Relaxed point defects in AlTaO4 (Pbcn)

Each is one defect in a periodic cell, named by the atoms that it adds and removes. Nearby atoms may have rearranged, and its site needn't be the most stable one. Unless it was free, the lattice is the bulk crystal's, which may come from another functional.

One interstitial Fe atom (Al16FeO64Ta16, charge +1, atomic moments summing to 3 μB), loosely relaxed in r2SCAN:
97
Lattice="0 0 -9.5181 8.9454 0 -4.7591 0 -11.2861 0" pbc="T T T"
O 7.937 -9.182 -12.321
O 7.754 -6.289 -12.261
O 7.715 -3.529 -12.284
O 7.895 -0.632 -12.261
O 5.499 -10.643 -11.522
O 5.703 -7.752 -11.501
O 5.674 -5.003 -11.536
O 5.479 -2.108 -11.51
Ta 6.704 -9.333 -10.841
Al 6.719 -6.36 -10.71
Ta 4.48 -3.746 -10.721
Al 4.445 -0.738 -10.72
Al 8.938 -0.74 -10.713
O 3.381 -10.65 -9.913
O 7.921 -10.594 -9.859
O 7.718 -7.765 -9.902
O 3.268 -7.742 -9.911
O 3.285 -4.995 -9.886
O 7.754 -5.005 -9.879
O 3.448 -2.122 -9.915
O 7.928 -2.098 -9.906
O 1.216 -6.277 -9.166
O 5.678 -6.29 -9.159
O 1.01 -9.166 -9.13
O 5.467 -9.218 -9.111
O 5.691 -3.552 -9.131
O 1.221 -3.549 -9.126
O 5.427 -0.656 -9.147
O 1.044 -0.65 -9.14
Al 0.013 -10.562 -8.341
Al 4.241 -10.57 -8.332
Ta 0.03 -7.506 -8.342
Ta 4.49 -7.526 -8.33
Ta 8.943 -7.504 -8.341
Al 2.254 -4.914 -8.33
Al 6.71 -4.922 -8.329
Ta 6.698 -1.966 -8.328
Ta 2.216 -1.941 -8.341
Fe 6.71 -10.64 -8.16
O 3.406 -9.148 -7.553
O 8.035 -9.171 -7.531
O 3.284 -6.29 -7.508
O 7.752 -6.282 -7.498
O 7.721 -3.552 -7.521
O 3.253 -3.537 -7.528
O 3.365 -0.658 -7.476
O 7.997 -0.675 -7.498
O 1.019 -10.63 -6.769
O 5.717 -7.772 -6.764
O 1.212 -7.744 -6.753
O 1.199 -4.998 -6.783
O 5.669 -5.013 -6.777
O 0.995 -2.117 -6.754
O 5.388 -10.627 -6.731
O 5.472 -2.102 -6.747
Ta 2.23 -9.389 -5.969
Al 2.237 -6.364 -5.961
Ta 8.942 -3.755 -5.95
Ta 0.001 -3.749 -5.959
Ta 6.729 -9.363 -5.89
Al 6.713 -6.371 -5.947
Ta 4.481 -3.755 -5.947
Al 4.428 -0.755 -5.931
O 3.266 -7.742 -5.173
O 7.922 -10.652 -5.137
O 3.408 -10.632 -5.118
O 7.732 -7.745 -5.141
O 3.28 -5.002 -5.13
O 7.753 -5.007 -5.12
O 3.455 -2.13 -5.146
O 7.945 -2.114 -5.147
O 1.078 -9.131 -4.374
O 1.209 -6.279 -4.408
O 5.674 -6.288 -4.396
O 1.22 -3.534 -4.376
O 5.701 -3.532 -4.376
O 1.075 -0.648 -4.425
O 5.502 -0.645 -4.395
O 5.473 -9.177 -4.336
Al 4.457 -10.556 -3.573
Al 0.237 -10.531 -3.589
Ta 4.449 -7.532 -3.614
Al 2.238 -4.912 -3.581
Al 6.712 -4.91 -3.57
Ta 2.245 -1.927 -3.562
Ta 6.708 -1.895 -3.578
O 3.464 -9.163 -2.77
O 3.283 -6.286 -2.752
O 3.254 -3.539 -2.781
O 3.43 -0.651 -2.76
O 1.096 -10.654 -2.001
O 1.23 -7.733 -1.994
O 1.202 -4.996 -2.024
O 1.029 -2.126 -1.984
Ta 2.236 -9.335 -1.196
Al 2.254 -6.351 -1.202
Al 0.042 -0.743 -1.176

One interstitial Fe atom (Al16FeO64Ta16, charge +3, atomic moments summing to 1 μB), loosely relaxed in r2SCAN:
97
Lattice="0 0 -9.5181 8.9454 0 -4.7591 0 -11.2861 0" pbc="T T T"
O 7.941 -9.187 -12.345
O 7.752 -6.304 -12.269
O 7.722 -3.529 -12.291
O 7.899 -0.628 -12.256
O 5.5 -10.647 -11.522
O 5.687 -7.75 -11.502
O 5.669 -5.003 -11.536
O 5.488 -2.102 -11.499
Ta 6.69 -9.305 -10.897
Ta 4.456 -3.745 -10.754
Al 6.719 -6.352 -10.711
Al 8.941 -0.762 -10.719
Al 4.465 -0.733 -10.713
O 3.4 -10.657 -9.905
O 3.276 -7.759 -9.9
O 7.716 -7.78 -9.913
O 3.287 -4.993 -9.886
O 7.754 -5.012 -9.879
O 3.499 -2.106 -9.885
O 7.93 -2.105 -9.906
O 7.881 -10.582 -9.822
O 1.222 -6.27 -9.16
O 5.673 -6.311 -9.164
O 5.518 -9.284 -9.101
O 1.016 -9.161 -9.125
O 5.701 -3.567 -9.13
O 1.238 -3.53 -9.128
O 1.048 -0.655 -9.149
O 5.531 -0.608 -9.092
Ta 8.944 -7.513 -8.358
Al 0.032 -10.576 -8.341
Al 4.241 -10.551 -8.321
Fe 6.71 -10.571 -8.328
Ta 0.076 -7.499 -8.303
Ta 4.475 -7.513 -8.302
Al 6.71 -4.972 -8.33
Al 2.269 -4.894 -8.328
Ta 6.708 -2.087 -8.33
Ta 2.234 -1.915 -8.322
O 7.906 -9.28 -7.557
O 7.887 -0.605 -7.568
O 3.412 -9.144 -7.538
O 3.292 -6.282 -7.496
O 7.747 -6.311 -7.495
O 7.718 -3.566 -7.53
O 3.26 -3.528 -7.519
O 3.404 -0.636 -7.467
O 1.01 -10.631 -6.752
O 5.537 -10.584 -6.837
O 1.203 -5.008 -6.789
O 5.665 -5.012 -6.78
O 1.007 -2.122 -6.756
O 5.489 -2.105 -6.754
O 5.704 -7.78 -6.748
O 1.221 -7.745 -6.741
Ta 2.237 -9.408 -5.951
Al 2.237 -6.355 -5.951
Ta 0.003 -3.759 -5.97
Al 6.701 -6.353 -5.948
Ta 4.471 -3.76 -5.93
Al 4.477 -0.763 -5.941
Ta 6.731 -9.305 -5.766
O 7.732 -7.75 -5.156
O 3.253 -7.744 -5.161
O 7.931 -2.102 -5.162
O 3.464 -10.63 -5.149
O 7.919 -10.647 -5.138
O 3.27 -5.008 -5.112
O 7.751 -5.003 -5.124
O 3.466 -2.122 -5.145
O 1.064 -9.142 -4.364
O 1.183 -6.282 -4.405
O 5.668 -6.304 -4.39
O 1.214 -3.528 -4.382
O 5.697 -3.53 -4.369
O 1.069 -0.635 -4.434
O 5.52 -0.628 -4.405
O 5.48 -9.187 -4.315
Al 4.442 -10.575 -3.561
Al 0.233 -10.548 -3.581
Ta 4.399 -7.499 -3.599
Al 2.205 -4.894 -3.573
Al 6.71 -4.91 -3.571
Ta 2.239 -1.914 -3.579
Ta 6.71 -1.893 -3.571
O 3.459 -9.161 -2.776
O 3.235 -3.53 -2.774
O 3.426 -0.655 -2.753
O 3.253 -6.27 -2.741
O 1.074 -10.657 -1.996
O 1.199 -7.758 -2
O 1.187 -4.993 -2.015
O 0.974 -2.105 -2.017
Ta 2.237 -9.352 -1.192
Al 2.237 -6.356 -1.192
Al 0.009 -0.733 -1.189
Ta 0.018 -3.745 -1.148

One interstitial Co atom (Al16CoO64Ta16, charge +3), loosely relaxed in r2SCAN:
97
Lattice="0 0 -9.5181 8.9454 0 -4.7591 0 -11.2861 0" pbc="T T T"
O 7.943 -9.185 -12.352
O 7.754 -6.304 -12.28
O 7.726 -3.529 -12.301
O 7.898 -0.627 -12.265
O 5.504 -10.645 -11.531
O 5.688 -7.752 -11.51
O 5.671 -5.001 -11.546
O 5.493 -2.099 -11.505
Ta 6.698 -9.304 -10.906
Ta 4.458 -3.744 -10.762
Al 6.718 -6.355 -10.724
Al 8.939 -0.763 -10.728
Al 4.471 -0.73 -10.725
O 3.408 -10.656 -9.914
O 3.281 -7.762 -9.912
O 7.718 -7.78 -9.921
O 3.289 -4.993 -9.895
O 7.756 -5.014 -9.89
O 3.51 -2.099 -9.889
O 7.931 -2.105 -9.915
O 7.88 -10.583 -9.831
O 1.225 -6.272 -9.171
O 5.675 -6.312 -9.173
O 1.049 -0.653 -9.159
O 5.533 -9.293 -9.106
O 1.018 -9.165 -9.138
O 5.701 -3.566 -9.141
O 1.241 -3.528 -9.142
O 5.545 -0.598 -9.086
Al 0.029 -10.574 -8.35
Al 4.249 -10.552 -8.326
Co 6.711 -10.571 -8.341
Ta 0.074 -7.503 -8.317
Ta 4.472 -7.509 -8.312
Al 6.712 -4.972 -8.34
Al 2.27 -4.894 -8.338
Ta 6.712 -2.103 -8.339
Ta 2.235 -1.912 -8.33
O 7.891 -9.295 -7.575
O 3.416 -9.142 -7.551
O 7.876 -0.599 -7.593
O 3.295 -6.279 -7.506
O 7.749 -6.312 -7.506
O 7.722 -3.566 -7.538
O 3.261 -3.527 -7.529
O 3.406 -0.636 -7.474
O 1.008 -10.629 -6.759
O 5.542 -10.584 -6.85
O 5.707 -7.78 -6.76
O 1.224 -7.745 -6.751
O 1.206 -5.008 -6.799
O 5.669 -5.014 -6.79
O 1.007 -2.121 -6.767
O 5.492 -2.105 -6.765
Ta 2.24 -9.406 -5.964
Al 2.239 -6.357 -5.961
Al 6.706 -6.354 -5.956
Ta 0.006 -3.762 -5.98
Al 4.483 -0.763 -5.952
Ta 4.472 -3.76 -5.941
Ta 6.724 -9.306 -5.775
O 3.469 -10.628 -5.163
O 7.918 -10.646 -5.15
O 7.735 -7.753 -5.172
O 3.256 -7.745 -5.169
O 3.47 -2.122 -5.155
O 7.929 -2.1 -5.175
O 3.273 -5.009 -5.122
O 7.753 -5.002 -5.134
O 1.064 -9.143 -4.372
O 1.186 -6.279 -4.415
O 5.671 -6.303 -4.4
O 1.217 -3.527 -4.393
O 5.699 -3.529 -4.379
O 1.073 -0.635 -4.449
O 5.525 -0.628 -4.416
O 5.48 -9.185 -4.329
Al 4.447 -10.574 -3.573
Al 0.229 -10.55 -3.598
Ta 0.006 -7.508 -3.613
Ta 4.407 -7.502 -3.604
Al 2.21 -4.893 -3.583
Al 6.712 -4.91 -3.58
Ta 2.242 -1.912 -3.591
Ta 6.712 -1.895 -3.579
O 3.459 -9.164 -2.785
O 3.254 -6.272 -2.751
O 3.238 -3.528 -2.779
O 3.428 -0.652 -2.764
O 1.068 -10.656 -2.009
O 1.198 -7.762 -2.013
O 1.189 -4.993 -2.026
O 0.969 -2.1 -2.032
Ta 2.239 -9.355 -1.201
Al 2.239 -6.358 -1.202
Ta 0.021 -3.743 -1.159
Al 0.006 -0.731 -1.199

One interstitial Co atom (Al16CoO64Ta16, charge +1, atomic moments summing to 2 μB), loosely relaxed in r2SCAN:
97
Lattice="0 0 -9.5181 8.9454 0 -4.7591 0 -11.2861 0" pbc="T T T"
Al 6.72 -4.91 -13.091
Ta 6.72 -1.897 -13.089
O 7.945 -9.179 -12.31
O 7.759 -6.288 -12.266
O 7.728 -3.532 -12.285
O 7.918 -0.642 -12.269
O 5.516 -10.645 -11.521
O 5.713 -7.756 -11.514
O 5.679 -5.004 -11.539
O 5.491 -2.112 -11.511
Ta 6.716 -9.362 -10.769
Ta 2.248 -9.346 -10.711
Al 2.246 -6.354 -10.712
Al 6.722 -6.37 -10.715
Ta 4.489 -3.748 -10.715
Al 4.46 -0.739 -10.722
O 3.399 -10.654 -9.901
O 7.993 -10.627 -9.906
O 7.721 -7.768 -9.895
O 3.265 -7.741 -9.912
O 3.288 -4.996 -9.884
O 7.762 -5.009 -9.882
O 3.465 -2.119 -9.914
O 7.948 -2.101 -9.908
O 1.211 -6.285 -9.159
O 5.681 -6.283 -9.164
O 5.461 -0.658 -9.152
O 1.018 -9.169 -9.136
O 5.435 -9.187 -9.124
O 1.23 -3.543 -9.13
O 5.711 -3.54 -9.134
O 1.05 -0.65 -9.146
Al 0.016 -10.556 -8.334
Al 4.269 -10.555 -8.314
Co 6.72 -10.576 -8.336
Ta 0.027 -7.529 -8.319
Ta 4.484 -7.511 -8.328
Al 2.249 -4.913 -8.329
Al 6.72 -4.92 -8.333
Ta 6.72 -1.953 -8.331
Ta 2.231 -1.929 -8.342
O 8.004 -9.188 -7.541
O 3.416 -9.143 -7.542
O 3.282 -6.281 -7.502
O 7.759 -6.283 -7.501
O 3.261 -3.536 -7.53
O 7.731 -3.541 -7.531
O 3.394 -0.656 -7.48
O 7.98 -0.656 -7.512
O 1.054 -10.633 -6.78
O 5.449 -10.625 -6.761
O 5.718 -7.768 -6.771
O 1.206 -5 -6.779
O 5.679 -5.009 -6.783
O 1.017 -2.125 -6.757
O 5.495 -2.101 -6.756
O 1.221 -7.744 -6.745
Ta 2.248 -9.389 -5.952
Al 2.247 -6.368 -5.953
Ta 0.009 -3.753 -5.955
Al 0.031 -0.75 -5.966
Ta 6.723 -9.361 -5.891
Al 6.717 -6.369 -5.95
Ta 4.486 -3.753 -5.95
Al 4.466 -0.75 -5.939
O 7.725 -7.757 -5.153
O 3.272 -7.745 -5.16
O 7.95 -2.113 -5.154
O 3.442 -10.633 -5.125
O 7.923 -10.645 -5.143
O 3.288 -5 -5.127
O 7.76 -5.005 -5.127
O 3.479 -2.126 -5.148
O 5.494 -9.179 -4.355
O 1.077 -9.144 -4.364
O 1.212 -6.281 -4.405
O 5.68 -6.288 -4.4
O 1.234 -3.535 -4.375
O 5.713 -3.532 -4.38
O 1.102 -0.656 -4.426
O 5.523 -0.642 -4.396
Al 0.226 -10.556 -3.588
Al 4.478 -10.556 -3.57
Ta 0.011 -7.511 -3.576
Ta 4.467 -7.527 -3.583
Al 2.244 -4.912 -3.576
Ta 2.266 -1.929 -3.561
O 3.476 -9.169 -2.77
O 3.266 -3.544 -2.775
O 3.445 -0.649 -2.758
O 3.283 -6.284 -2.746
O 1.096 -10.654 -2.002
O 1.228 -7.741 -1.994
O 1.206 -4.995 -2.023
O 1.03 -2.118 -1.991
Ta 0.005 -3.749 -1.188
Al 0.035 -0.738 -1.182

One interstitial Co atom (Al16CoO64Ta16, charge +2, atomic moments summing to 1 μB), loosely relaxed in r2SCAN:
97
Lattice="0 0 -9.5181 8.9454 0 -4.7591 0 -11.2861 0" pbc="T T T"
O 7.935 -9.182 -12.323
O 7.753 -6.296 -12.275
O 7.721 -3.53 -12.296
O 7.897 -0.632 -12.26
O 5.504 -10.645 -11.535
O 5.698 -7.752 -11.52
O 5.672 -5.002 -11.547
O 5.482 -2.108 -11.521
Ta 6.682 -9.316 -10.848
Al 6.717 -6.355 -10.721
Ta 4.47 -3.748 -10.738
Al 4.453 -0.741 -10.733
O 3.393 -10.656 -9.922
O 7.713 -7.772 -9.91
O 3.268 -7.749 -9.917
O 3.284 -4.996 -9.894
O 7.756 -5.009 -9.889
O 3.466 -2.115 -9.916
O 7.934 -2.103 -9.916
O 7.891 -10.604 -9.826
O 1.213 -6.279 -9.167
O 5.674 -6.295 -9.172
O 1.009 -9.166 -9.134
O 5.469 -9.231 -9.138
O 1.227 -3.537 -9.137
O 5.703 -3.55 -9.142
O 5.468 -0.658 -9.146
O 1.042 -0.649 -9.147
Ta 8.943 -7.515 -8.353
Al 0.015 -10.566 -8.338
Al 4.257 -10.553 -8.344
Co 6.712 -10.62 -8.338
Ta 0.053 -7.511 -8.314
Ta 4.481 -7.515 -8.326
Al 2.256 -4.903 -8.337
Al 6.712 -4.936 -8.34
Ta 6.71 -2.009 -8.341
Ta 2.228 -1.926 -8.342
O 3.412 -9.15 -7.551
O 7.962 -9.224 -7.539
O 3.283 -6.285 -7.51
O 7.75 -6.295 -7.507
O 3.257 -3.531 -7.533
O 7.719 -3.549 -7.538
O 7.951 -0.653 -7.536
O 3.397 -0.642 -7.487
O 5.531 -10.606 -6.853
O 1.01 -10.63 -6.758
O 5.711 -7.772 -6.771
O 1.202 -5.006 -6.792
O 5.668 -5.009 -6.791
O 1.005 -2.121 -6.762
O 5.489 -2.103 -6.765
O 1.218 -7.747 -6.75
Ta 2.239 -9.399 -5.962
Al 2.239 -6.362 -5.961
Al 6.706 -6.355 -5.959
Ta 0.004 -3.759 -5.973
Al 0.001 -0.755 -5.961
Al 4.477 -0.756 -5.96
Ta 4.474 -3.759 -5.948
Ta 6.742 -9.315 -5.835
O 3.467 -10.63 -5.165
O 7.726 -7.751 -5.159
O 3.261 -7.747 -5.173
O 3.473 -2.121 -5.16
O 7.94 -2.108 -5.161
O 7.919 -10.644 -5.146
O 3.276 -5.006 -5.129
O 7.752 -5.003 -5.133
O 5.489 -9.182 -4.358
O 1.067 -9.149 -4.372
O 1.196 -6.284 -4.412
O 5.671 -6.295 -4.405
O 1.221 -3.531 -4.389
O 5.702 -3.53 -4.385
O 1.08 -0.641 -4.435
O 5.526 -0.633 -4.421
Al 0.222 -10.551 -3.578
Al 4.463 -10.566 -3.585
Ta 4.425 -7.512 -3.609
Al 2.222 -4.903 -3.585
Al 6.712 -4.909 -3.581
Ta 2.249 -1.925 -3.581
Ta 6.712 -1.896 -3.581
O 3.469 -9.166 -2.788
O 3.267 -6.279 -2.754
O 3.25 -3.537 -2.786
O 3.435 -0.649 -2.776
O 1.085 -10.657 -1.999
O 1.212 -7.748 -2.004
O 1.195 -4.995 -2.028
O 1.009 -2.114 -2.008
Ta 2.239 -9.34 -1.202
Al 2.24 -6.354 -1.202
Ta 0.007 -3.748 -1.184
Al 0.024 -0.74 -1.189

One interstitial Co atom (Al16CoO64Ta16, charge +4, atomic moments summing to 1 μB), loosely relaxed in r2SCAN:
97
Lattice="0 0 -9.5181 8.9454 0 -4.7591 0 -11.2861 0" pbc="T T T"
O 7.95 -9.186 -12.383
O 7.754 -6.312 -12.281
O 7.725 -3.529 -12.303
O 7.9 -0.622 -12.27
O 5.504 -10.645 -11.525
O 5.684 -7.753 -11.505
O 5.669 -5.004 -11.547
O 5.495 -2.096 -11.501
Ta 6.714 -9.298 -10.951
Ta 4.45 -3.743 -10.781
Al 6.715 -6.353 -10.724
Al 8.935 -0.775 -10.739
Al 4.473 -0.729 -10.726
O 3.427 -10.647 -9.906
O 3.282 -7.764 -9.904
O 7.717 -7.793 -9.922
O 3.293 -4.989 -9.895
O 7.755 -5.023 -9.888
O 3.527 -2.093 -9.877
O 7.929 -2.11 -9.915
O 7.875 -10.569 -9.829
O 1.231 -6.26 -9.174
O 5.672 -6.328 -9.175
O 1.061 -0.65 -9.165
O 5.573 -9.326 -9.092
O 1.025 -9.157 -9.14
O 5.697 -3.584 -9.139
O 1.248 -3.521 -9.141
O 5.568 -0.577 -9.055
Al 0.046 -10.579 -8.36
Al 4.229 -10.56 -8.3
Co 6.711 -10.552 -8.342
Ta 0.09 -7.488 -8.318
Ta 4.456 -7.498 -8.296
Al 6.712 -5.006 -8.34
Al 2.275 -4.881 -8.339
Ta 6.711 -2.157 -8.34
Ta 2.241 -1.91 -8.321
O 7.851 -9.326 -7.589
O 7.855 -0.575 -7.628
O 3.415 -9.136 -7.549
O 3.295 -6.267 -7.502
O 7.752 -6.329 -7.505
O 7.727 -3.584 -7.54
O 3.264 -3.523 -7.526
O 3.403 -0.636 -7.456
O 5.549 -10.569 -6.853
O 1.004 -10.625 -6.759
O 5.707 -7.793 -6.759
O 1.226 -7.741 -6.752
O 1.206 -5.009 -6.804
O 5.669 -5.023 -6.792
O 1.006 -2.127 -6.772
O 5.495 -2.11 -6.765
Ta 2.238 -9.408 -5.961
Al 6.708 -6.354 -5.956
Al 2.239 -6.349 -5.96
Ta 0.002 -3.765 -5.983
Ta 4.476 -3.766 -5.937
Al 4.487 -0.775 -5.942
Ta 6.711 -9.299 -5.731
O 3.474 -10.625 -5.164
O 7.92 -10.645 -5.156
O 7.74 -7.754 -5.176
O 3.252 -7.741 -5.169
O 3.472 -2.127 -5.15
O 7.928 -2.096 -5.18
O 3.272 -5.009 -5.117
O 7.756 -5.005 -5.133
O 1.075 -0.636 -4.466
O 1.063 -9.137 -4.373
O 1.183 -6.268 -4.419
O 5.67 -6.311 -4.399
O 1.214 -3.524 -4.396
O 5.699 -3.53 -4.377
O 5.523 -0.622 -4.411
O 5.474 -9.186 -4.299
Al 0.248 -10.561 -3.622
Al 4.432 -10.579 -3.563
Ta 0.021 -7.499 -3.626
Ta 4.388 -7.488 -3.605
Al 2.203 -4.882 -3.582
Al 6.712 -4.911 -3.581
Ta 2.236 -1.91 -3.6
Ta 6.712 -1.893 -3.581
O 3.453 -9.157 -2.783
O 3.23 -3.521 -2.78
O 3.417 -0.65 -2.757
O 3.248 -6.26 -2.747
O 1.052 -10.647 -2.017
O 1.197 -7.764 -2.017
O 1.185 -4.989 -2.026
O 0.951 -2.092 -2.045
Ta 2.239 -9.354 -1.203
Al 2.239 -6.351 -1.202
Al 0.006 -0.73 -1.196
Ta 0.028 -3.742 -1.141
